Relaxed surfaces of Ta26C27 (R-3m)

Miller indices refer to the conventional cell with roughly a = 9.5 Å, c = 23.2 Å. A slab's termination, or an adsorbate's site, needn't be the most stable one. Unless it was free, the lattice is the bulk crystal's, which may come from another functional.

A (10-11) slab (54 C and 52 Ta atoms), relaxed in r2SCAN:
106
Lattice="9.4461 0 0 -4.7097 8.1882 0 0 0 30.3434" pbc="T T F"
Ta 3.467 5.284 7.602
C 3.806 3.364 7.896
C 5.297 5.945 7.901
C 2.268 0.504 7.991
Ta 4.166 1.218 8.433
Ta -2.11 6.701 8.448
Ta 5.895 3.881 8.531
C 6.329 1.787 8.656
C -1.527 4.535 8.687
C 0.03 7.258 8.699
Ta -1.048 2.428 9.338
Ta 0.439 5.169 9.282
Ta 2.049 7.952 9.261
C 2.668 5.737 9.473
C 8.878 0.324 9.574
C 1.017 3.059 9.583
Ta 1.513 0.948 9.86
Ta 3.032 3.598 9.999
Ta 4.706 6.485 10.014
C 3.668 1.518 10.428
C -2.62 6.984 10.435
C 5.276 4.229 10.462
Ta 5.796 2.105 10.903
Ta -0.535 7.604 10.939
Ta -2.089 4.86 10.994
C -1.567 2.735 11.319
C 0.025 5.459 11.285
C 1.58 8.172 11.283
Ta 2.147 6.056 11.698
Ta 8.365 0.618 11.811
Ta 0.516 3.316 11.83
C 1.048 1.217 12.164
C 2.626 3.936 12.165
C 4.205 6.677 12.172
Ta 3.176 1.835 12.613
Ta 4.743 4.497 12.589
Ta -3.177 7.318 12.561
C 5.228 2.428 13.028
C -1.053 7.883 13.048
C -2.617 5.173 13.062
Ta -0.486 5.759 13.446
Ta 5.762 0.366 13.46
Ta 7.283 3.005 13.455
C 7.845 0.926 13.911
C 0.019 3.644 13.907
C 1.59 6.352 13.885
Ta 0.465 1.505 14.345
Ta 2.209 4.195 14.347
Ta 3.656 7.012 14.28
C 2.587 2.091 14.723
C 4.211 4.903 14.734
C -3.667 7.579 14.742
Ta 3.201 0.045 15.189
Ta 6.271 5.404 15.154
C 5.262 0.545 15.609
C 6.886 3.357 15.62
C -1.016 6.058 15.601
Ta 7.263 1.254 15.996
Ta -0.439 3.944 15.998
Ta 1.107 6.625 16.064
C 0.008 1.805 16.436
C 1.627 4.522 16.432
C 3.173 7.284 16.458
Ta 2.189 2.444 16.888
Ta 3.711 5.083 16.883
Ta -4.197 7.878 16.897
C 2.643 0.275 17.281
C 4.244 3.021 17.315
C 5.816 5.754 17.295
Ta 6.296 3.614 17.731
Ta 4.73 0.951 17.754
Ta -1.506 6.318 17.783
C 6.847 1.513 18.178
C -1.022 4.232 18.18
C 0.557 6.96 18.172
Ta -0.49 2.132 18.514
Ta 1.108 4.831 18.533
Ta 2.616 7.58 18.645
C 1.594 2.714 19.024
C 3.183 5.465 19.06
C 4.738 8.178 19.058
Ta 2.116 0.589 19.349
Ta 3.677 3.344 19.44
Ta 5.298 6.033 19.405
C 4.197 1.219 19.882
C 5.805 3.931 19.915
C -2.063 6.653 19.909
Ta 6.44 1.851 20.344
Ta 0.056 7.152 20.329
Ta -1.486 4.501 20.484
C -0.99 2.389 20.76
C 0.595 5.125 20.77
C 2.095 7.9 20.87
Ta 1.074 3.021 21.006
Ta 9.033 0.279 21.062
Ta 2.714 5.685 21.083
C 4.732 6.379 21.644
C 1.554 0.913 21.657
C 3.143 3.662 21.687
Ta 3.578 1.568 21.812
Ta 5.307 4.23 21.91
Ta -2.574 6.936 21.895
C 5.666 2.084 22.448
C -2.241 4.945 22.352
C -0.534 7.692 22.443
Ta 6.005 0.164 22.741

A (10-11) slab (54 C and 52 Ta atoms), relaxed in r2SCAN with the first 47 atoms held:
106
Lattice="9.4461 0 0 -4.7097 8.1882 0 0 0 29.9165" pbc="T T F"
Ta 0.528 3.325 11.747
Ta 2.117 6.072 11.747
Ta 8.374 0.62 11.794
C 1.055 1.212 12.169
C 2.637 3.939 12.162
C 4.211 6.67 12.169
Ta 3.184 1.831 12.641
Ta 4.736 4.515 12.641
Ta -3.16 7.292 12.61
C 5.257 2.423 12.977
C -2.61 5.159 13.025
C -1.037 7.879 13.025
Ta 5.753 0.37 13.506
Ta 7.284 3.017 13.506
Ta -0.502 5.754 13.466
C 7.841 0.929 13.901
C 0.013 3.638 13.88
C 1.589 6.363 13.88
Ta 0.472 1.508 14.311
Ta 2.188 4.198 14.341
Ta 3.664 7.027 14.311
C 2.596 2.094 14.726
C 4.215 4.894 14.726
C -3.655 7.578 14.745
Ta 3.184 0.041 15.172
Ta 6.289 5.408 15.172
C 5.257 0.555 15.617
C 6.877 3.354 15.617
C -1.028 6.059 15.599
Ta 7.284 1.25 16.002
Ta -0.446 3.94 16.032
Ta 1.099 6.61 16.032
C 1.632 4.52 16.442
C 0.013 1.81 16.463
C 3.174 7.274 16.463
Ta 2.188 2.432 16.838
Ta 3.72 5.079 16.838
Ta -4.181 7.883 16.878
C 2.637 0.29 17.319
C 5.8 5.758 17.319
C 4.215 3.026 17.366
Ta 4.736 0.934 17.702
Ta 6.289 3.617 17.702
Ta -1.523 6.345 17.734
C 6.836 1.51 18.182
C -1.028 4.236 18.174
C 0.552 6.967 18.174
Ta 1.784 2.615 7.645
Ta 3.359 5.337 7.645
C 3.714 3.316 7.834
C 2.195 0.662 7.879
C 5.257 5.956 7.879
Ta 4.248 1.196 8.497
Ta 5.817 3.91 8.497
Ta -2.16 6.713 8.454
C 6.351 1.79 8.62
C -1.565 4.557 8.677
C 0.006 7.272 8.677
Ta 0.421 5.221 9.187
Ta -1.105 2.432 9.267
Ta 2.078 7.934 9.267
C 1.07 3.029 9.544
C 2.644 5.751 9.544
C 8.883 0.326 9.589
Ta 1.47 0.889 10.039
Ta 4.699 6.471 10.039
Ta 3.16 3.636 10.095
C -2.628 6.984 10.447
C 3.681 1.512 10.468
C 5.261 4.244 10.468
Ta 5.803 2.107 10.898
Ta -2.103 4.867 10.936
Ta -0.531 7.585 10.936
C -1.561 2.741 11.299
C 0.017 5.454 11.28
C 1.582 8.175 11.299
Ta -0.513 2.136 18.529
Ta 1.08 4.839 18.539
Ta 2.629 7.568 18.529
C 9.439 0.004 19.036
C 1.587 2.721 19.034
C 3.169 5.456 19.034
Ta 2.112 0.599 19.373
Ta 5.27 6.058 19.373
Ta 3.668 3.342 19.452
C 4.202 1.214 19.916
C 5.779 3.941 19.916
C -2.084 6.669 19.911
Ta 6.351 1.79 20.515
Ta -1.529 4.524 20.498
Ta 0.053 7.258 20.498
C -1.026 2.41 20.769
C 0.563 5.139 20.759
C 2.136 7.876 20.769
Ta 8.965 0.278 21.023
Ta 1.093 3.009 21.031
Ta 2.673 5.741 21.031
C 1.5 0.95 21.595
C 3.075 3.685 21.637
C 4.661 6.414 21.595
Ta 3.677 1.52 21.92
Ta 5.252 4.243 21.92
Ta -2.604 6.97 21.912
C 5.572 2.241 22.339
C -2.296 4.972 22.331
C -0.718 7.7 22.331

A (10-14) slab (81 C and 78 Ta atoms), relaxed in r2SCAN with the first 88 atoms held:
159
Lattice="9.4593 0 0 0 13.3681 0 0 0 30.6432" pbc="T T F"
C 3.159 12.579 11.647
C 6.301 12.579 11.647
Ta 0 5.888 11.651
Ta 3.2 5.919 11.722
Ta 6.259 5.919 11.722
C 0 12.555 11.687
Ta 1.529 0.681 12.098
Ta 7.93 0.681 12.098
C 4.73 7.413 12.132
Ta 4.73 0.712 12.169
C 1.571 7.388 12.173
C 7.888 7.388 12.173
C 0 2.156 12.657
C 3.156 2.18 12.7
C 6.303 2.18 12.7
Ta 3.18 8.831 12.723
Ta 6.28 8.831 12.723
Ta 0 8.889 12.726
Ta 1.542 3.624 13.193
Ta 7.917 3.624 13.193
Ta 4.73 3.755 13.249
C 1.577 10.355 13.224
C 4.73 10.356 13.215
C 7.882 10.355 13.224
C 3.113 5.125 13.747
C 6.347 5.125 13.747
C 0 5.152 13.743
Ta 0 11.833 13.809
Ta 3.143 11.834 13.753
Ta 6.317 11.834 13.753
Ta 1.63 6.637 14.271
Ta 7.83 6.637 14.271
C 1.582 13.321 14.271
C 4.73 13.321 14.271
C 7.877 13.321 14.271
Ta 0 1.442 14.733
Ta 3.143 1.44 14.789
Ta 6.317 1.44 14.789
C 0 8.122 14.799
C 3.113 8.15 14.795
C 6.347 8.15 14.795
C 1.577 2.919 15.319
C 4.73 2.918 15.327
C 7.882 2.919 15.319
Ta 4.73 9.52 15.294
Ta 1.542 9.65 15.349
Ta 7.917 9.65 15.349
Ta 0 4.386 15.817
Ta 3.18 4.444 15.819
Ta 6.28 4.444 15.819
C 3.156 11.094 15.843
C 6.303 11.094 15.843
C 0 11.118 15.886
C 1.571 5.886 16.37
C 4.73 5.861 16.41
C 7.888 5.886 16.37
Ta 1.529 12.593 16.445
Ta 4.73 12.562 16.374
Ta 7.93 12.593 16.445
Ta 3.2 7.356 16.821
Ta 6.259 7.356 16.821
C 0 0.72 16.855
C 3.159 0.695 16.896
C 6.301 0.695 16.896
Ta 0 7.387 16.892
Ta 1.55 2.137 17.446
Ta 7.909 2.137 17.446
Ta 4.73 2.195 17.449
C 4.73 8.831 17.38
C 1.574 8.855 17.423
C 7.886 8.855 17.423
C 0 3.662 17.938
C 3.152 3.661 17.947
C 6.307 3.661 17.947
Ta 3.188 10.299 17.916
Ta 6.272 10.299 17.916
Ta 0 10.429 17.972
Ta 1.587 5.141 18.476
Ta 4.73 5.139 18.532
Ta 7.872 5.141 18.476
C 1.617 11.799 18.47
C 4.73 11.827 18.466
C 7.842 11.799 18.47
C 0 6.628 18.994
C 3.147 6.628 18.994
C 6.312 6.628 18.994
Ta 3.1 13.312 18.994
Ta 6.359 13.312 18.994
C 3.063 0.904 7.656
C 6.396 0.904 7.656
Ta 4.73 2.132 8.061
Ta 1.704 2.351 8.175
Ta 7.756 2.351 8.175
C 0 3.733 8.39
C 3.156 3.761 8.464
C 6.303 3.761 8.464
Ta 1.555 5.193 9.191
Ta 4.73 5.157 9.162
Ta 7.905 5.193 9.191
C 0 6.704 9.469
C 3.161 6.687 9.504
C 6.298 6.687 9.504
Ta 3.138 0.137 9.571
Ta 6.322 0.137 9.571
C 1.602 1.485 10.048
C 7.858 1.485 10.048
C 4.73 1.453 10.054
Ta 4.73 8.107 10.123
Ta 1.571 8.089 10.212
Ta 7.888 8.089 10.212
C 3.162 9.617 10.535
C 6.297 9.617 10.535
C 0 9.659 10.529
Ta 0 2.903 10.641
Ta 3.197 2.974 10.688
Ta 6.263 2.974 10.688
C 1.583 4.447 11.121
C 7.876 4.447 11.121
C 4.73 4.476 11.122
Ta 4.73 11.016 11.147
Ta 1.552 11.03 11.216
Ta 7.908 11.03 11.216
C 1.59 1.399 19.522
C 4.73 1.395 19.541
C 7.869 1.399 19.522
Ta 1.567 8.19 19.461
Ta 7.892 8.19 19.461
Ta 4.73 8.101 19.737
Ta 0 2.801 19.948
Ta 3.173 2.936 20.002
Ta 6.286 2.936 20.002
C 0 9.589 20.097
C 3.13 9.618 20.082
C 6.329 9.618 20.082
Ta 1.541 11.149 20.433
Ta 4.73 11.113 20.423
Ta 7.918 11.149 20.433
C 1.557 4.368 20.57
C 4.73 4.405 20.644
C 7.902 4.368 20.57
Ta 0 5.711 21.084
C 3.154 12.524 21.108
C 6.305 12.524 21.108
Ta 3.242 5.838 21.239
Ta 6.218 5.838 21.239
C 0 12.469 21.26
Ta 1.542 0.665 21.447
Ta 7.917 0.665 21.447
Ta 4.73 0.682 21.483
C 4.73 7.214 21.547
C 3.137 2.029 22.143
C 6.322 2.029 22.143
C 0 2.056 22.111
Ta 1.581 3.645 22.542
Ta 7.879 3.645 22.542
Ta 4.73 3.608 22.587
C 0 4.958 22.937
C 3.152 4.874 23.047
C 6.307 4.874 23.047
